Relaxed surfaces of TiIr3 (Pm-3m)

Miller indices refer to the conventional cell with roughly a = 3.8 Å. A slab's termination, or an adsorbate's site, needn't be the most stable one. Unless it was free, the lattice is the bulk crystal's, which may come from another functional.

A (111) slab (12 Ir and 4 Ti atoms), relaxed in RPBE:
16
Lattice="5.5052 0 0 2.7526 4.7676 0 0 0 21.4424" pbc="T T F"
Ir 1.396 0.806 7.406
Ir 4.109 0.806 7.406
Ir 2.753 3.156 7.406
Ti 5.505 3.178 7.459
Ti 2.753 1.589 9.515
Ir 5.505 1.597 9.61
Ir 4.136 3.969 9.61
Ir 6.874 3.969 9.61
Ir 4.136 2.388 11.832
Ir 6.874 2.388 11.832
Ir 5.505 4.76 11.832
Ti 0 0 11.928
Ir 1.357 0.783 14.037
Ir 4.148 0.783 14.037
Ir 2.753 3.201 14.037
Ti 5.505 3.178 13.984

A (111) slab with H added as an adsorbate (1 H, 36 Ir and 12 Ti atoms), relaxed in RPBE with the first 24 atoms held:
49
Lattice="8.2578 4.7676 0 0 9.5353 0 0 0 21.4424" pbc="T T F"
Ir 1.396 0.806 6.156
Ti 0 3.178 6.209
Ir 2.753 3.156 6.156
Ti 5.505 3.178 6.209
Ir 1.357 5.574 6.156
Ir 4.148 5.574 6.156
Ir 6.862 5.574 6.156
Ir 0 7.923 6.156
Ti 2.753 7.946 6.209
Ir 5.505 7.923 6.156
Ir 4.109 10.341 6.156
Ir 6.901 10.341 6.156
Ti 2.753 1.589 8.265
Ti 0 6.357 8.265
Ti 5.505 6.357 8.265
Ir 0 1.597 8.36
Ir 1.369 3.969 8.36
Ir 4.136 3.969 8.36
Ir 6.874 3.969 8.36
Ir 2.753 6.365 8.36
Ir 1.383 8.737 8.36
Ir 4.122 8.737 8.36
Ir 6.889 8.737 8.36
Ir 5.505 11.133 8.36
Ir 1.369 2.386 10.591
Ir 4.138 2.392 10.58
Ir 0 4.762 10.583
Ir 5.509 4.759 10.589
Ir 1.384 7.16 10.585
Ir 4.12 7.16 10.58
Ir 6.889 7.154 10.591
Ir 2.749 9.527 10.589
Ir 6.874 11.928 10.585
Ti 0 0.006 10.703
Ti 2.755 4.767 10.676
Ti 5.502 9.535 10.676
Ti 0 3.204 12.731
Ti 2.748 7.946 12.732
Ti 5.509 12.714 12.732
Ir 2.769 3.216 12.783
Ir 6.883 5.546 12.819
Ir 1.402 5.551 12.782
Ir 4.115 5.56 12.78
Ir 0 7.956 12.779
Ir 5.488 7.984 12.783
Ir 1.375 10.313 12.819
Ir 4.144 10.328 12.78
Ir 6.856 10.319 12.782
H 0 1.315 13.911

A (111) slab with H added as an adsorbate (1 H, 36 Ir and 12 Ti atoms), relaxed in RPBE with the first 24 atoms held:
49
Lattice="8.2578 4.7676 0 0 9.5353 0 0 0 21.4424" pbc="T T F"
Ir 1.396 0.806 6.156
Ti 0 3.178 6.209
Ir 2.753 3.156 6.156
Ti 5.505 3.178 6.209
Ir 1.357 5.574 6.156
Ir 4.148 5.574 6.156
Ir 6.862 5.574 6.156
Ir 0 7.923 6.156
Ti 2.753 7.946 6.209
Ir 5.505 7.923 6.156
Ir 4.109 10.341 6.156
Ir 6.901 10.341 6.156
Ti 2.753 1.589 8.265
Ti 0 6.357 8.265
Ti 5.505 6.357 8.265
Ir 0 1.597 8.36
Ir 1.369 3.969 8.36
Ir 4.136 3.969 8.36
Ir 6.874 3.969 8.36
Ir 2.753 6.365 8.36
Ir 1.383 8.737 8.36
Ir 4.122 8.737 8.36
Ir 6.889 8.737 8.36
Ir 5.505 11.133 8.36
Ir 1.368 2.385 10.592
Ir 0 4.758 10.582
Ir 5.506 4.758 10.582
Ir 1.387 7.155 10.588
Ir 4.118 7.155 10.588
Ir 6.89 7.158 10.583
Ir 2.753 9.535 10.6
Ir 4.138 11.92 10.592
Ir 6.873 11.926 10.583
Ti 2.753 4.76 10.684
Ti 0.004 9.532 10.672
Ti 5.502 9.532 10.672
Ti 0.005 3.185 12.733
Ti 5.5 3.185 12.733
Ti 2.753 7.923 12.736
Ir 1.322 0.789 12.84
Ir 2.753 3.21 12.785
Ir 1.396 5.553 12.788
Ir 4.109 5.553 12.788
Ir 6.908 5.555 12.768
Ir 5.522 7.959 12.777
Ir 4.183 10.324 12.84
Ir 6.855 10.323 12.768
Ir 8.241 12.726 12.777
H 2.753 9.755 13.834

A (111) slab with H added as an adsorbate (1 H, 36 Ir and 12 Ti atoms), relaxed in RPBE with the first 24 atoms held:
49
Lattice="8.2578 4.7676 0 0 9.5353 0 0 0 21.4424" pbc="T T F"
Ir 1.396 0.806 6.156
Ti 0 3.178 6.209
Ir 2.753 3.156 6.156
Ti 5.505 3.178 6.209
Ir 1.357 5.574 6.156
Ir 4.148 5.574 6.156
Ir 6.862 5.574 6.156
Ir 0 7.923 6.156
Ti 2.753 7.946 6.209
Ir 5.505 7.923 6.156
Ir 4.109 10.341 6.156
Ir 6.901 10.341 6.156
Ti 2.753 1.589 8.265
Ti 0 6.357 8.265
Ti 5.505 6.357 8.265
Ir 0 1.597 8.36
Ir 1.369 3.969 8.36
Ir 4.136 3.969 8.36
Ir 6.874 3.969 8.36
Ir 2.753 6.365 8.36
Ir 1.383 8.737 8.36
Ir 4.122 8.737 8.36
Ir 6.889 8.737 8.36
Ir 5.505 11.133 8.36
Ir 1.368 2.386 10.589
Ir 4.139 2.39 10.58
Ir 0 4.756 10.58
Ir 5.508 4.759 10.589
Ir 1.382 7.158 10.589
Ir 4.119 7.157 10.58
Ir 6.89 7.153 10.589
Ir 2.75 9.527 10.589
Ir 6.876 11.926 10.589
Ti 0 0 10.711
Ti 2.753 4.768 10.671
Ti 5.505 9.535 10.671
Ti 0 3.186 12.732
Ti 5.499 3.175 12.732
Ti 2.759 7.942 12.732
Ir 1.378 0.796 12.824
Ir 2.753 3.203 12.777
Ir 1.398 5.549 12.777
Ir 4.107 5.55 12.777
Ir 6.879 5.563 12.824
Ir 0 7.944 12.824
Ir 5.505 7.971 12.777
Ir 4.151 10.318 12.777
Ir 6.86 10.317 12.777
H 0 0 13.869

A (111) slab with H added as an adsorbate (1 H, 36 Ir and 12 Ti atoms), relaxed in RPBE with the first 24 atoms held:
49
Lattice="8.2578 4.7676 0 0 9.5353 0 0 0 21.4424" pbc="T T F"
Ir 1.396 0.806 6.156
Ti 0 3.178 6.209
Ir 2.753 3.156 6.156
Ti 5.505 3.178 6.209
Ir 1.357 5.574 6.156
Ir 4.148 5.574 6.156
Ir 6.862 5.574 6.156
Ir 0 7.923 6.156
Ti 2.753 7.946 6.209
Ir 5.505 7.923 6.156
Ir 4.109 10.341 6.156
Ir 6.901 10.341 6.156
Ti 2.753 1.589 8.265
Ti 0 6.357 8.265
Ti 5.505 6.357 8.265
Ir 0 1.597 8.36
Ir 1.369 3.969 8.36
Ir 4.136 3.969 8.36
Ir 6.874 3.969 8.36
Ir 2.753 6.365 8.36
Ir 1.383 8.737 8.36
Ir 4.122 8.737 8.36
Ir 6.889 8.737 8.36
Ir 5.505 11.133 8.36
Ir 1.367 2.378 10.579
Ir 4.134 2.387 10.582
Ir 0.006 4.756 10.589
Ir 5.51 4.757 10.591
Ir 1.386 7.164 10.59
Ir 4.122 7.162 10.589
Ir 6.897 7.154 10.59
Ir 2.743 9.53 10.579
Ir 6.875 11.929 10.591
Ti 0.008 0.005 10.708
Ti 2.75 4.763 10.677
Ti 5.5 9.536 10.677
Ti 0.011 3.17 12.731
Ti 5.498 3.174 12.733
Ti 2.751 7.96 12.731
Ir 2.766 3.196 12.783
Ir 6.876 5.529 12.779
Ir 1.399 5.553 12.78
Ir 4.093 5.559 12.786
Ir 5.508 7.97 12.78
Ir 4.151 10.332 12.783
Ir 6.861 10.3 12.786
Ir 8.226 12.726 12.779
Ir 1.371 0.792 12.896
H 0.917 0.529 14.431
